Relaxed structures: P63/mmc RhTe(10-10) on Fm-3m Cu(111)

4 cells of RhTe(10-10) on 16 of Cu(111), with [1-213] along [2-31]; the film is strained by +1.1% and −4.3% in the plane and +2.1% along its normal. The learned potential PET-MAD placed the film on the substrate, for up to three pairs of terminations. DFT then relaxed up to 6 Å on each side of the interface, with the rest of the substrate held and the rest of the film rigid, and the same atoms of each slab alone.

The interface (96 Cu, 32 Rh and 32 Te atoms), relaxed in r2SCAN+rVV10:
160
Lattice="-1.262 6.5574 0 -12.6197 -4.3716 0 0 0 38.4" pbc="T T F"
Cu -11.357 -3.648 6.771
Cu -12.619 -1.462 6.771
Cu -10.095 -1.462 6.771
Cu -7.571 -1.462 6.771
Cu -5.047 -1.462 6.771
Cu -11.357 0.724 6.771
Cu -8.833 0.724 6.771
Cu -6.309 0.724 6.771
Cu -3.785 0.724 6.771
Cu -1.261 0.724 6.771
Cu -10.095 2.909 6.771
Cu -7.571 2.909 6.771
Cu -5.047 2.909 6.771
Cu -2.523 2.909 6.771
Cu -3.785 5.095 6.771
Cu -1.261 5.095 6.771
Cu -12.62 -2.92 8.798
Cu -10.096 -2.92 8.798
Cu -11.358 -0.734 8.798
Cu -8.834 -0.734 8.798
Cu -6.31 -0.734 8.798
Cu -3.786 -0.734 8.798
Cu -12.62 1.452 8.798
Cu -10.096 1.452 8.798
Cu -7.572 1.452 8.798
Cu -5.048 1.452 8.798
Cu -2.524 1.452 8.798
Cu -8.834 3.638 8.798
Cu -6.31 3.638 8.798
Cu -3.786 3.638 8.798
Cu -1.262 3.638 8.798
Cu -2.524 5.823 8.798
Cu -12.615 -4.369 10.831
Cu -11.353 -2.184 10.831
Cu -8.829 -2.184 10.831
Cu -6.305 -2.184 10.831
Cu -12.615 0.002 10.831
Cu -10.091 0.002 10.831
Cu -7.567 0.002 10.831
Cu -5.043 0.002 10.831
Cu -2.519 0.002 10.831
Cu -11.353 2.188 10.831
Cu -8.829 2.188 10.831
Cu -6.305 2.188 10.831
Cu -3.781 2.188 10.831
Cu -1.257 2.188 10.831
Cu -5.043 4.374 10.831
Cu -2.519 4.374 10.831
Cu -11.351 -3.649 12.875
Cu -10.094 -1.47 12.873
Cu -7.555 -1.454 12.907
Cu -12.631 -1.446 12.873
Cu -5.051 -1.445 12.864
Cu -11.344 0.732 12.867
Cu -8.837 0.723 12.863
Cu -6.3 0.723 12.895
Cu -1.278 0.73 12.876
Cu -3.778 0.759 12.871
Cu -10.088 2.923 12.889
Cu -7.592 2.909 12.867
Cu -5.043 2.914 12.866
Cu -2.511 2.929 12.903
Cu -3.795 5.097 12.863
Cu -1.26 5.104 12.897
Cu -6.35 3.636 14.838
Cu -12.642 -2.919 14.863
Cu -10.086 -2.946 14.94
Cu -11.368 -0.736 14.887
Cu -8.846 -0.738 14.905
Cu -3.79 -0.653 14.867
Cu -12.555 1.419 14.919
Cu -7.591 1.429 14.891
Cu -10.087 1.481 14.927
Cu -5.043 1.468 14.944
Cu -3.792 3.642 14.929
Cu -2.58 5.807 14.904
Cu -6.257 -0.754 15.011
Cu -2.522 1.492 14.986
Cu -8.819 3.663 14.996
Cu -1.257 3.655 15.008
Cu -13.825 2.097 16.743
Cu -5.228 4.502 16.73
Cu -11.424 -2.228 16.84
Cu -6.346 2.268 16.837
Cu -7.589 -0.064 16.907
Cu -10.165 0.081 16.882
Cu -8.843 -2.188 16.994
Cu -2.6 0.041 17.028
Cu -8.896 2.205 16.98
Cu -2.533 4.349 17.044
Cu -12.647 -0.052 17.114
Cu -5.085 0.102 17.14
Cu -3.834 2.211 17.067
Cu -1.284 2.191 17.081
Cu -11.37 2.186 17.227
Cu -6.387 -2.149 17.351
Te -10.325 -1.356 18.951
Te -0.666 0.364 18.986
Te -7.444 1.406 18.954
Te -4.466 4.051 18.968
Rh -7.816 -1.007 19.834
Rh -9.907 1.014 19.931
Rh -10.715 -3.674 20.033
Rh -12.773 -1.728 20.022
Rh -4.987 1.758 19.985
Rh -3.027 -0.167 20.079
Rh -7.024 3.711 20.052
Rh -2.107 4.573 20.072
Te -5.451 -0.533 21.143
Te -9.505 3.304 21.111
Te -12.302 0.576 21.152
Te -2.572 2.205 21.179
Te -8.868 0.016 22.234
Te -11.716 -2.709 22.292
Te -6.022 2.744 22.294
Te -3.194 5.483 22.314
Rh -9.262 -2.311 23.439
Rh -4.385 -1.489 23.491
Rh -11.299 -0.387 23.473
Rh -6.439 0.421 23.46
Rh -1.536 1.242 23.488
Rh -13.357 1.523 23.483
Rh -8.482 2.339 23.46
Rh -3.588 3.165 23.484
Te -6.818 -1.895 24.677
Te -3.978 0.837 24.677
Te -10.919 1.93 24.677
Te -1.139 3.569 24.677
Te -10.288 -1.35 25.798
Te -0.508 0.29 25.798
Te -7.448 1.383 25.798
Te -4.609 4.115 25.798
Rh -10.676 -3.666 27.022
Rh -12.736 -1.767 27.022
Rh -7.837 -0.933 27.022
Rh -2.956 -0.127 27.022
Rh -9.896 0.966 27.022
Rh -4.997 1.799 27.022
Rh -7.057 3.698 27.022
Rh -2.158 4.531 27.022
Te -5.397 -0.531 28.169
Te -12.338 0.561 28.169
Te -2.557 2.201 28.169
Te -9.498 3.294 28.169
Te -11.707 -2.72 29.386
Te -8.868 0.012 29.386
Te -6.029 2.744 29.386
Te -3.189 5.477 29.386
Rh -9.246 -2.356 30.412
Rh -4.385 -1.444 30.409
Rh -11.326 -0.351 30.409
Rh -6.407 0.377 30.412
Rh -1.546 1.288 30.409
Rh -13.347 1.47 30.412
Rh -8.487 2.381 30.409
Rh -3.567 3.109 30.412
Te -6.821 -1.901 31.703
Te -3.981 0.832 31.703
Te -10.922 1.925 31.703
Te -1.142 3.564 31.703

The strained slab of P63/mmc RhTe(10-10) alone (32 Rh and 32 Te atoms), relaxed in r2SCAN+rVV10:
64
Lattice="-1.262 6.5574 0 -12.6197 -4.3716 0 0 0 26.88" pbc="T T F"
Te -10.291 -1.349 7.019
Te -0.508 0.29 7.019
Te -7.451 1.383 7.019
Te -4.612 4.116 7.019
Rh -10.681 -3.628 8.3
Rh -12.738 -1.802 8.299
Rh -7.842 -0.896 8.301
Rh -2.958 -0.163 8.3
Rh -9.899 0.93 8.3
Rh -5.002 1.837 8.301
Rh -7.059 3.662 8.3
Rh -2.163 4.569 8.301
Te -5.4 -0.529 9.314
Te -12.341 0.564 9.314
Te -2.561 2.203 9.314
Te -9.502 3.296 9.315
Te -11.71 -2.714 10.517
Te -8.871 0.018 10.518
Te -6.031 2.75 10.518
Te -3.192 5.483 10.518
Rh -9.263 -2.301 11.681
Rh -4.377 -1.487 11.681
Rh -11.318 -0.394 11.682
Rh -6.424 0.431 11.681
Rh -1.538 1.245 11.681
Rh -13.365 1.524 11.68
Rh -8.479 2.338 11.682
Rh -3.584 3.164 11.681
Te -6.821 -1.893 12.88
Te -3.982 0.839 12.88
Te -10.922 1.932 12.88
Te -1.142 3.571 12.88
Te -10.291 -1.347 14.001
Te -0.511 0.292 14.001
Te -7.452 1.385 14.001
Te -4.612 4.117 14.001
Rh -10.679 -3.664 15.225
Rh -12.739 -1.765 15.224
Rh -7.84 -0.931 15.225
Rh -2.959 -0.125 15.224
Rh -9.9 0.968 15.224
Rh -5 1.801 15.225
Rh -7.061 3.7 15.224
Rh -2.161 4.533 15.225
Te -5.4 -0.529 16.372
Te -12.341 0.563 16.372
Te -2.561 2.203 16.372
Te -9.502 3.296 16.372
Te -11.711 -2.718 17.588
Te -8.871 0.014 17.588
Te -6.032 2.746 17.588
Te -3.193 5.479 17.588
Rh -9.249 -2.353 18.615
Rh -4.389 -1.442 18.612
Rh -11.33 -0.349 18.612
Rh -6.41 0.379 18.615
Rh -1.55 1.29 18.612
Rh -13.351 1.472 18.615
Rh -8.49 2.383 18.612
Rh -3.571 3.111 18.615
Te -6.824 -1.899 19.906
Te -3.985 0.834 19.906
Te -10.926 1.927 19.906
Te -1.145 3.566 19.906
